Relaxed point defects in YSeCdAs (P3m1)

Each is one defect in a periodic cell, named by the atoms that it adds and removes. Nearby atoms may have rearranged, and its site needn't be the most stable one. Unless it was free, the lattice is the bulk crystal's, which may come from another functional.

One Se vacancy (As18Cd18Se17Y18), relaxed in r2SCAN+rVV10:
71
Lattice="-12.6156 0 0 6.3078 -10.9254 0 -18.9234 10.9254 13.7796" pbc="T T T"
Y 0 -7.298 0.033
Y -4.139 -7.245 0.014
Y 4.139 -7.245 0.014
Y -10.501 -3.635 0.033
Y -6.308 -3.633 0.022
Y -2.115 -3.635 0.033
Y 0 -0.076 0.014
Y -8.403 -0.004 0.022
Y -4.213 -0.004 0.022
Se -2.107 -8.502 1.53
Se 2.107 -8.502 1.53
Se -8.404 -4.858 1.53
Se -4.211 -4.858 1.53
Se 0 -4.856 1.507
Se -10.512 -1.208 1.53
Se -6.308 -1.214 1.527
Se -2.104 -1.208 1.53
Cd -6.308 -8.498 3.035
Cd -12.616 -4.856 4.133
Cd -8.39 -4.878 4.168
Cd -4.226 -4.878 4.168
Cd -14.709 -1.185 4.168
Cd -10.522 -1.185 4.168
Cd -6.308 -1.214 4.154
Cd -16.792 2.421 4.168
Cd -8.44 2.421 4.168
As -6.308 -6.192 5.135
As -14.612 1.275 5.135
As -10.619 1.275 5.135
As -8.419 -2.433 5.244
As -4.196 -2.433 5.244
As -6.308 1.224 5.244
As -10.526 -6.062 5.265
As -2.09 -6.062 5.265
As -12.616 -2.443 5.265
Y -12.616 0.044 6.831
Y -14.68 3.62 6.831
Y -10.551 3.62 6.831
Y -6.308 -3.679 6.854
Y -14.726 -3.638 6.919
Y -10.506 -3.638 6.919
Y -16.789 0.018 6.854
Y -8.442 0.018 6.854
Y -18.923 3.633 6.919
Se -18.923 -1.214 8.352
Se -14.704 -1.185 8.397
Se -10.527 -1.185 8.397
Se -21.058 2.425 8.397
Se -16.789 2.425 8.397
Se -12.616 2.428 8.403
Se -23.147 6.043 8.397
Se -14.7 6.043 8.397
Se -18.923 6.07 8.428
Cd -18.923 -1.214 10.961
Cd -14.725 -1.191 11.008
Cd -10.507 -1.191 11.008
Cd -21.043 2.411 11.008
Cd -16.804 2.411 11.008
Cd -12.616 2.428 11.004
Cd -23.151 6.064 11.008
Cd -18.923 6.07 11.029
Cd -14.695 6.064 11.008
As -18.923 1.211 12.133
As -27.331 8.499 12.133
As -23.131 8.499 12.133
As -23.158 1.231 12.216
As -14.689 1.231 12.216
As -25.231 4.822 12.216
As -21.036 4.85 12.153
As -16.811 4.85 12.153
As -18.923 8.509 12.153
